Relaxed structures: amorphous In37Mg27Sn19W17 oxide

A learned potential made each cell by melting and quenching, and DFT then relaxed it at 0 K.

A cell of the glass, with its volume free (In14Mg10O63Sn7W6), relaxed in r2SCAN+rVV10:
100
Lattice="10.9122 0 0 0 10.9122 0 0 0 10.9122" pbc="T T T"
Sn 5.385 6.385 0.125
O 5.927 3.833 0.188
In 2.678 8.613 0.156
O 7.243 9.772 0.245
O 10.489 2.158 0.35
O 0.589 4.81 0.61
O 9.262 7.413 0.644
W 10.831 0.218 0.781
O 5.442 1.028 0.798
O 0.762 9.505 0.752
W 6.631 2.407 1.124
Mg 3.452 0.921 1.211
O 4.195 5.468 1.431
O 1.394 0.943 1.546
O 8.343 2.931 1.634
O 6.781 6.378 1.58
Mg 10.14 3.739 1.654
In 2.144 5.577 1.794
O 2.346 7.562 1.927
O 9.556 10.908 2.01
In 7.354 10.005 2.23
Sn 8.596 6.813 2.429
O 3.36 10.089 2.391
O 7.09 1.031 2.731
O 5.882 3.194 2.712
O 5.597 8.893 2.683
O 3.112 2.033 2.874
O 9.793 5.282 2.893
In 5.725 5.209 2.974
In 1.589 9.112 3.053
Mg 8.917 1.593 3.18
O 10.814 2.544 3.166
O 8.213 8.524 3.423
O 2.113 4.45 3.54
O 10.787 8.167 3.582
W 1.549 1.827 3.662
W 4.526 9.621 3.942
O 1.169 0.131 4.097
O 7.462 5.902 4.075
O 4.877 0.374 4.327
Mg 6.099 1.985 4.407
O 4.305 5.813 4.386
O 8.922 0.144 4.733
O 8.16 2.715 4.705
In 9.082 4.576 4.742
O 2.986 8.883 4.723
Sn 9.716 9.247 4.801
W 3.318 4.413 4.978
O 4.646 3.259 5.173
O 2.024 2.566 5.265
O 5.723 8.904 5.314
Mg 6.931 7.288 5.38
O 10.444 3.43 6.038
Sn 8.981 1.599 6.237
O 8.406 8.477 6.164
O 6.675 1.183 6.341
O 0.154 8.822 6.358
O 2.668 5.051 6.502
O 8.904 5.624 6.632
Mg 2.226 9.007 6.557
O 10.76 0.791 6.721
In 6.912 10.008 6.696
O 6.177 6.409 6.921
Mg 1.07 2.282 6.968
Mg 9.888 7.332 7.116
O 3.941 10.19 7.094
O 3.151 7.638 7.588
O 8.422 2.925 7.796
Sn 10.103 4.374 7.788
O 8.422 0.264 7.897
O 0.377 6.034 7.941
O 2.666 1.725 7.981
In 10.471 10.108 8.051
In 7.215 5.15 8.182
In 5.129 7.61 8.214
Sn 6.741 1.76 8.34
O 5.83 3.541 8.284
Sn 2.383 6.044 8.42
O 1.701 10.081 8.365
W 3.284 0.153 8.492
O 6.4 9.228 8.561
O 0.049 2.785 8.679
O 9.746 8.215 8.879
O 5.091 0.792 8.967
O 2.336 4.18 8.972
O 9.133 5.086 9.4
O 4.342 5.779 9.362
Mg 9.374 1.895 9.594
In 4.269 3.585 9.64
O 6.824 6.658 9.648
In 7.999 8.384 9.944
O 10.228 0.067 9.952
O 1.692 7.033 10.089
In 10.575 6.513 10.213
O 7.511 1.84 10.252
In 1.264 3.098 10.375
Mg 5.519 10.249 10.399
O 3.383 10.501 10.353
O 4.697 8.224 10.561
O 3.114 2.442 10.887

A cell of the glass, with its volume free (In14Mg10O63Sn7W6), relaxed in r2SCAN+rVV10:
100
Lattice="10.825 0 0 0 10.825 0 0 0 10.825" pbc="T T T"
In 6.553 4.17 0.045
Sn 9.324 9.677 0.009
O 2.392 2.606 0.216
Mg 6.7 7.697 0.227
O 5.493 9.215 0.164
In 9.583 6.03 0.346
O 0.252 8.86 0.441
O 5.612 6.139 0.521
O 3.22 7.538 0.587
Sn 1.487 4.24 0.949
O 2.47 10.495 1.17
In 4.143 1.852 1.252
O 0.613 6.139 1.338
O 8.037 5.112 1.365
Sn 3.974 9.257 1.433
O 3.382 4.958 1.45
O 5.975 2.925 1.564
O 8.933 2.034 1.96
O 7.032 7.865 2.13
Mg 0.738 9.706 2.073
O 9.19 10 2.15
O 5.029 0.017 2.433
O 0.479 0.711 2.798
O 1.179 4.021 2.915
In 6.815 9.742 2.941
O 3.614 2.508 3.138
Sn 7.527 6.14 3.06
In 7.276 2.819 3.17
O 3.715 8.61 3.272
W 9.486 0.764 3.381
Mg 3.699 4.591 3.351
O 5.454 5.753 3.486
In 0.7 6.161 3.494
O 9.403 6.766 3.453
O 0.79 8.437 3.604
O 7.566 0.698 3.679
In 1.656 2.165 3.737
Mg 4.594 1.087 4.201
O 7.661 4.537 4.233
O 2.748 6.22 4.273
O 9.717 2.2 4.418
Mg 9.792 8.397 4.367
Sn 4.598 7.282 4.536
O 6.388 8.515 4.622
In 2.238 9.256 4.804
O 9.796 10.337 4.757
O 2.754 0.513 4.896
O 5.864 2.652 4.869
Mg 5.904 4.61 5.306
O 3.703 4.232 5.411
O 0.6 5.149 5.472
O 1.317 2.655 5.732
O 5.635 0.388 5.778
O 3.897 8.657 5.928
O 5.451 6.343 6.07
Mg 10.164 2.807 6.196
W 2.247 4.943 6.235
O 9.878 8.248 6.342
In 6.227 9.303 6.556
O 1.179 9.859 6.552
Sn 1.822 0.979 6.707
W 5.965 1.961 6.722
O 8.056 2.634 6.673
O 8.127 10.351 6.725
W 9.855 10.062 6.919
O 10.508 0.983 7.028
O 2.506 6.527 6.999
O 8.43 5.567 7.057
O 4.304 2.213 7.289
O 6.228 3.989 7.322
O 2.093 4.016 7.81
W 8.18 4.002 7.949
In 3.338 8.341 7.91
O 9.999 3.698 7.978
In 5.993 6.175 7.984
O 7.093 7.98 7.998
O 6.617 1.105 8.17
In 9.06 7.343 8.19
O 4.969 9.721 8.208
O 2.201 1.163 8.596
O 9.842 9.523 8.666
Mg 0.599 4.703 8.933
Mg 3.437 2.669 9.146
O 4.334 6.829 9.054
O 7.417 5.36 9.305
O 10.555 6.444 9.301
O 1.998 8.848 9.272
O 7.931 3.009 9.63
Sn 5.931 10.71 9.654
O 4.576 4.25 9.898
O 2.116 5.471 10.08
In 1.58 10.682 10.068
O 4.603 1.223 10.191
Mg 1.28 7.418 10.449
O 7.724 0.009 10.538
O 8.536 7.823 10.504
O 10.508 0.537 10.583
O 10.585 3.962 10.704
W 3.914 5.887 10.689
In 9.417 2.207 10.79

A cell of the glass, with its volume free (In14Mg10O66Sn7W7), relaxed in r2SCAN+rVV10:
104
Lattice="10.9892 0 0 0 10.9892 0 0 0 10.9892" pbc="T T T"
In 2.538 8.169 0.182
O 4.38 4.011 0.269
Sn 0.316 3.588 0.478
Sn 6.25 8.65 0.461
In 1.871 0.537 0.727
O 6.637 6.692 0.789
O 3.94 0.771 0.874
In 10.032 9.359 1.024
O 9.097 0.336 1.109
Mg 4.942 5.724 1.177
O 6.498 1.9 1.468
O 0.55 1.832 1.622
W 7.359 3.539 1.577
O 7.986 8.859 1.603
O 2.416 9.645 1.589
Mg 7.228 0.03 1.756
In 4.392 2.558 1.781
Sn 8.546 6.909 1.803
O 8.464 5.022 2.231
O 5.683 9.604 2.152
O 0.13 4.436 2.265
O 1.995 7.124 2.312
O 8.739 2.676 2.445
O 5.903 4.277 2.365
Mg 4.001 10.43 2.379
O 10.256 7.714 2.45
O 4.55 6.914 2.747
Sn 10.045 1.107 2.756
O 10.954 10.319 2.814
O 3.074 2.841 3.384
O 8.227 0.224 3.569
O 4.532 0.896 3.586
Mg 5.913 8.348 3.618
Mg 9.475 4.086 3.717
W 3 7.139 3.746
In 1.268 3.918 3.884
O 7.082 6.764 3.897
In 10.921 8.767 4.136
O 10.599 2.362 4.246
O 2.785 5.499 4.482
O 4.157 8.534 4.593
O 7.527 4.151 4.685
O 1.963 0.548 4.847
W 3.44 1.516 4.909
O 10.69 5.075 4.934
O 1.624 7.921 4.936
O 9.03 8.703 5.045
O 6.588 9.697 5.04
W 6.84 5.641 5.303
W 8.251 10.654 5.299
O 10.023 0.008 5.57
O 2.019 2.978 5.671
O 5.144 5.36 5.784
O 4.326 0.191 6.146
O 7.522 1.039 6.146
In 0.279 1.643 6.141
O 4.441 2.667 6.082
O 8.374 5.84 6.39
Sn 5.054 9.261 6.361
In 3.289 4.512 6.463
O 6.512 7.563 6.554
Sn 8.534 7.827 6.78
Sn 10.46 5.165 6.901
O 1.124 9.595 7.133
O 10.239 3.167 7.204
O 1.515 5.585 7.219
In 1.677 7.638 7.16
In 5.811 1.497 7.257
O 8.285 9.732 7.334
O 10.392 7.272 7.371
O 3.791 8.062 7.439
O 1.616 1.054 7.658
O 6.877 3.199 7.943
O 5.833 10.28 8.078
O 10.475 0.265 8.482
O 3.525 4.129 8.514
In 8.771 3.226 8.735
W 1.022 10.405 8.729
In 2.812 2.156 8.836
O 9.413 5.278 8.759
O 6.1 5.704 9.035
In 4.916 7.323 9.024
O 8.011 0.959 9.059
O 4.823 1.708 9.133
W 7.582 10.198 9.08
In 5.525 3.782 9.435
O 1.235 8.32 9.407
O 6.943 8.229 9.462
O 2.63 10.915 9.59
Mg 10.736 6.572 9.701
Mg 7.778 6.209 9.899
O 9.017 9.632 9.971
Mg 4.631 10.952 10.104
Mg 9.734 0.747 10.305
Mg 2.771 4.775 10.266
O 9.909 2.683 10.388
O 0.91 5.244 10.507
O 4.477 8.939 10.468
O 1.987 2.698 10.654
O 3.655 6.491 10.675
O 0.36 10.454 10.688
O 6.564 10.563 10.719
O 7.433 4.026 10.816
O 9.308 6.992 10.944

A cell of the glass, with its volume free (In14Mg10O63Sn7W6), relaxed in r2SCAN+rVV10:
100
Lattice="10.808 0 0 0 10.808 0 0 0 10.808" pbc="T T T"
O 2.421 8.014 0.005
O 9.063 1.754 0.362
Mg 4.526 6.868 0.395
O 5.001 8.798 0.425
O 1.171 0.197 0.898
O 1.092 5.125 0.875
O 6.407 6.425 0.972
Sn 8.079 0.155 1.12
O 10.439 7.463 1.15
In 3.277 9.848 1.06
In 4.971 2.152 1.242
Sn 9.906 4.502 1.297
O 8.148 8.94 1.262
Sn 1.72 7.088 1.63
Mg 1.656 1.942 1.714
O 3.129 3.205 1.675
O 7.772 3.88 1.669
O 6.434 0.713 2.123
O 10.714 2.914 2.094
O 3.544 6.308 2.075
Sn 7.14 7.591 2.377
O 2.15 8.863 2.543
In 0.406 9.993 2.568
O 9.307 0.245 2.847
O 3.838 0.399 2.834
O 9.075 5.474 2.875
O 5.751 3.373 3.136
In 2.589 4.579 3.179
O 5.555 8.551 3.153
O 1.131 6.173 3.34
W 7.283 4.277 3.372
O 1.125 0.984 3.468
O 6.52 5.934 3.586
Mg 4.545 6.86 3.732
Sn 5.542 10.496 3.652
Sn 10.173 2 3.763
O 8.325 7.962 3.946
O 8.508 3.101 4.221
In 10.062 6.765 4.158
O 10.795 8.845 4.206
O 0.69 3.565 4.441
O 3.967 5.13 4.615
In 2.716 0.568 4.792
In 8.977 9.795 4.885
O 5.725 1.607 5.046
O 7.007 10.35 5.041
O 3.502 7.673 5.134
O 2.896 2.608 5.17
In 4.834 3.427 5.401
O 9.765 1.156 5.512
O 4.469 10.329 5.457
In 1.545 8.116 5.641
O 6.961 4.387 5.657
O 10.779 6.835 6.08
O 1.682 10.164 6.136
W 1.219 3.412 6.213
Mg 8.503 2.875 6.298
Mg 3.647 6.003 6.457
W 6.084 0.525 6.578
O 2.147 4.783 6.699
O 5.745 6.862 6.686
O 10.31 3.748 6.767
In 4.292 8.699 6.835
O 9.492 9.48 6.869
In 10.797 0.255 7.18
O 7.548 1.318 7.192
O 1.522 1.91 7.23
O 4.921 4.412 7.244
W 6.72 5.465 7.309
O 8.416 6.161 7.442
Mg 9.657 7.673 7.427
O 2.676 7.491 7.536
O 6.095 9.716 7.536
O 4.823 1.346 7.603
O 7.838 3.751 8.059
Mg 9.636 4.659 8.438
O 9.795 1.587 8.598
O 3.656 9.771 8.61
In 2.988 0.99 8.728
O 0.855 4.847 8.987
Mg 1.98 8.614 9.006
O 1.172 10.678 8.992
O 6.195 5.563 9.07
O 10.75 8.001 9.142
O 3.129 3.035 9.232
Mg 4.811 4.054 9.168
In 7.793 2.13 9.377
In 5.458 10 9.674
O 8.172 7.575 9.781
O 7.073 0.313 10.149
Sn 10.772 0.987 10.222
W 2.002 4.234 10.154
O 3.478 5.332 10.223
O 9.114 4.831 10.361
O 6.045 3.157 10.477
W 9.581 8.247 10.518
O 9.65 10.082 10.559
O 4.026 0.708 10.716
O 1.064 2.655 10.65
Mg 7.127 4.946 10.751

A cell of the glass, with its volume free (In12Mg10O63Sn7W7), relaxed in r2SCAN+rVV10:
99
Lattice="10.7305 0 0 0 10.7305 0 0 0 10.7305" pbc="T T T"
W 4.019 1.629 0.026
O 6.666 7.185 0.114
O 8.939 0.823 0.37
Mg 6.97 1.028 0.367
Sn 0.568 7.631 0.354
O 0.653 9.717 0.495
O 2.718 0.435 0.638
O 3.739 5.99 0.606
O 7.172 9.639 0.629
O 3.277 3.108 0.723
O 6.068 4.558 0.696
O 0.667 5.644 0.713
Sn 9.267 9.646 0.669
O 8.678 4.983 0.983
O 4.715 8.753 0.985
O 5.17 0.912 1.336
O 0.367 2.786 1.371
O 9.666 7.836 1.644
O 7.388 2.475 1.771
O 1.991 7.86 1.807
W 7.156 4.275 2.028
In 6.711 7.989 2.075
In 2.269 9.861 2.146
In 9.441 1.834 2.167
Sn 3.385 6.553 2.453
In 9.715 5.947 2.621
In 1.994 2.851 2.714
O 9.588 10.408 2.656
O 7.608 6.197 2.987
O 2.588 4.813 3.084
O 5.149 7.15 3.15
O 8.999 3.884 3.243
O 1.395 0.651 3.444
In 5.159 0.672 3.382
O 5.94 4.29 3.406
O 7.106 9.697 3.461
O 3.882 9.812 3.485
O 3.635 2.131 3.754
O 0.195 6.276 4.174
O 8.957 1.431 4.286
W 8.692 10.117 4.306
Mg 6.195 6.035 4.41
O 2.891 6.995 4.384
O 0.855 3.347 4.608
O 9.31 8.512 4.613
O 6.215 1.68 4.752
Sn 1.81 5.339 4.943
Sn 9.63 3.191 5.015
In 4.843 3.235 5.095
In 4.102 8.542 5.111
W 1.447 0.404 5.289
O 2.216 9.58 5.638
O 10.502 0.052 5.655
Mg 10.069 7.043 5.832
O 5.732 7.417 5.809
O 9.333 4.977 5.902
O 3.29 4.412 6.042
O 7.8 10.258 5.981
O 6.016 4.866 6.057
Mg 6.464 1.014 6.549
O 2.178 1.467 6.536
O 5.184 9.988 6.586
O 1.046 6.021 6.727
O 3.267 7.453 6.931
Sn 6.818 8.705 6.857
O 10.096 2.684 6.969
O 8.221 7.171 6.959
O 4.782 2.117 7.133
Sn 7.781 5.114 7.124
Mg 4.483 5.848 7.086
O 0.219 8.395 7.055
O 7.591 3.049 7.313
Mg 2.883 3.077 7.64
Mg 0.023 4.652 7.609
Mg 3.883 0.275 7.778
W 1.779 8.031 7.776
O 7.699 0.708 8.246
W 9.126 1.77 8.33
In 5.802 3.41 8.436
O 2.291 9.661 8.427
O 6.517 5.478 8.644
O 4.003 4.607 8.729
O 9.302 5.339 8.726
O 10.527 0.799 8.846
O 7.044 8.767 8.815
O 3.05 1.603 9.139
O 1.123 3.878 9.051
O 4.633 7.637 9.192
In 8.208 6.994 9.409
O 1.61 7.098 9.355
O 4.877 10.482 9.543
O 8.809 2.875 9.684
Mg 1.426 0.21 9.772
O 9.738 8.307 9.856
O 5.681 2.194 10.051
W 5.512 8.869 10.126
In 2.459 4.919 10.213
Mg 5.292 5.894 10.168
In 10.227 4.128 10.543

A cell of the glass, with its volume free (In14Mg10O63Sn7W6), relaxed in r2SCAN+rVV10:
100
Lattice="10.8158 0 0 0 10.8158 0 0 0 10.8158" pbc="T T T"
O 3.417 0.323 0.026
W 10.546 1.333 0.193
O 7.627 4.37 0.295
O 1.994 5.933 0.289
In 9.238 8.768 0.274
O 7.903 7.129 0.354
O 4.153 3.624 0.627
Mg 0.726 4.182 0.641
Mg 2.019 9.804 0.676
In 5.469 10.752 0.87
O 9.489 0.103 1.039
O 4.801 8.556 1.018
In 2.998 1.979 1.27
O 10.306 2.715 1.401
O 0.181 8.785 1.397
O 10.451 5.584 1.543
O 7.281 9.617 1.541
In 5.833 3.957 1.69
Sn 8.509 5.573 1.731
O 1.155 0.793 1.909
Sn 6.474 7.801 1.879
In 1.121 7.013 2.036
O 6.714 1.995 2.051
O 6.444 5.84 2.2
O 1.847 3.631 2.288
O 4.289 0.785 2.433
O 2.267 8.981 2.615
Mg 8.467 10.497 2.811
O 8.45 7.321 2.919
O 8.22 3.96 2.982
O 2.972 6.358 3.024
Mg 0.615 10.004 3.072
Sn 0.583 2.274 3.329
O 9.335 1.454 3.408
W 7.738 2.301 3.516
O 4.758 3.569 3.464
Sn 3.661 8.248 3.745
O 5.619 8.192 3.671
Sn 3.03 4.477 3.776
O 9.689 9.384 3.875
O 0.296 7.057 4.141
O 7.126 0.44 4.205
In 4.351 1.411 4.337
O 10.597 3.815 4.331
O 0.719 0.594 4.511
O 2.422 2.576 4.528
W 9.421 7.703 4.577
O 4.192 10.049 4.922
O 8.87 5.795 5.006
Mg 6.227 9.602 4.998
O 7.219 2.834 5.16
O 7.666 8.185 5.43
O 2.915 7.696 5.537
O 2.633 5.043 5.693
W 9.634 4.248 5.917
Mg 1.146 6.649 5.974
O 4.64 2.199 6.176
Mg 7.817 1.072 6.252
O 9.595 2.376 6.263
O 5.49 5.505 6.259
Mg 7.262 6.283 6.294
O 9.978 7.94 6.346
Sn 0.087 0.766 6.368
In 2.745 3.147 6.657
In 3.176 9.432 6.682
O 9.222 10.59 6.657
O 0.135 5.022 6.756
Mg 3.84 6.321 6.799
In 6.075 3.634 6.856
O 6.616 10.187 6.899
O 8.185 4.505 7.029
O 1.199 10.023 7.018
Sn 8.173 8.941 7.38
O 1.268 1.93 7.452
O 7.037 1.974 7.792
O 1.395 7.339 7.83
O 4.319 7.964 7.929
O 7.497 7.202 8.027
O 3.714 10.763 8.079
In 5.622 0.543 8.392
O 3.661 2.81 8.529
O 2.909 5.56 8.512
In 0.323 9.043 8.569
O 6.217 4.356 8.916
In 2.411 1.184 9.108
O 9.138 9.418 9.102
O 0.291 4.75 9.45
W 1.296 6.181 9.411
In 4.262 4.454 9.609
Mg 7.128 6.052 9.576
O 9.458 1.956 9.741
In 7.501 2.787 9.69
W 4.489 8.176 9.745
O 5.734 9.49 9.664
O 0.014 7.436 9.933
O 0.756 10.739 10.038
O 5.164 6.534 10.125
O 2.731 8.438 10.125
O 6.165 1.309 10.285
O 1.398 2.4 10.591
